Relaxed crystal structures

CuPtO2 (Pmna), relaxed in r2SCAN+rVV10:
{"group": "Pmna", "cell": {"a": 5.237, "b": 4.208, "c": 4.231}, "sites": [["Cu", "2a", 0, 0, 0], ["Pt", "2c", 0.5, 0.5, 0], ["O", "4g", 0.25, 0.2351, 0.25]]}

CuPt3O4 (Cmmm), relaxed in r2SCAN+rVV10:
{"group": "Cmmm", "cell": {"a": 5.984, "b": 6.152, "c": 5.318}, "sites": [["Cu", "2a", 0, 0, 0], ["Pt", "2b", 0.5, 0, 0], ["Pt", "4f", 0.25, 0.25, 0.5], ["O", "8o", 0.246, 0, 0.2499]]}

CuPt2O3 (Cccm), relaxed in r2SCAN+rVV10:
{"group": "Cccm", "cell": {"a": 12.884, "b": 4.267, "c": 5.247}, "sites": [["Cu", "4f", 0.25, 0.75, 0], ["Pt", "8l", 0.0872, 0.2539, 0], ["O", "4a", 0, 0, 0.25], ["O", "8g", 0.3265, 0, 0.25]]}

CuPt3O4 (Pmna), relaxed in r2SCAN+rVV10:
{"group": "Pmna", "cell": {"a": 5.255, "b": 8.647, "c": 4.297}, "sites": [["Cu", "2a", 0, 0, 0], ["Pt", "4h", 0, 0.2413, 0.495], ["Pt", "2d", 0, 0.5, 0], ["O", "4g", 0.25, 0.1135, 0.25], ["O", "4g", 0.25, 0.6298, 0.25]]}

CuPd2O3 (Cccm), relaxed in r2SCAN+rVV10:
{"group": "Cccm", "cell": {"a": 12.673, "b": 4.215, "c": 5.276}, "sites": [["Cu", "4f", 0.25, 0.75, 0], ["Pd", "8l", 0.0865, 0.2532, 0], ["O", "4a", 0, 0, 0.25], ["O", "8g", 0.3258, 0, 0.25]]}

CuPd3O4 (Pmna), relaxed in r2SCAN+rVV10:
{"group": "Pmna", "cell": {"a": 5.293, "b": 8.483, "c": 4.241}, "sites": [["Cu", "2a", 0, 0, 0], ["Pd", "4h", 0, 0.2424, 0.4962], ["Pd", "2d", 0, 0.5, 0], ["O", "4g", 0.25, 0.1124, 0.25], ["O", "4g", 0.25, 0.6294, 0.25]]}

CuPd3O4 (Cmmm), relaxed in r2SCAN+rVV10:
{"group": "Cmmm", "cell": {"a": 5.98, "b": 6.02, "c": 5.301}, "sites": [["Cu", "2a", 0, 0, 0], ["Pd", "2b", 0.5, 0, 0], ["Pd", "4f", 0.25, 0.25, 0.5], ["O", "8o", 0.242, 0, 0.2449]]}

CuPd3O4 (Pnnm), relaxed in r2SCAN+rVV10:
{"group": "Pnnm", "cell": {"a": 8.497, "b": 4.244, "c": 5.292}, "sites": [["Cu", "2a", 0, 0, 0], ["Pd", "2d", 0, 0.5, 0.5], ["Pd", "4g", 0.2479, 0.4945, 0], ["O", "8h", 0.1209, 0.2403, 0.2459]]}
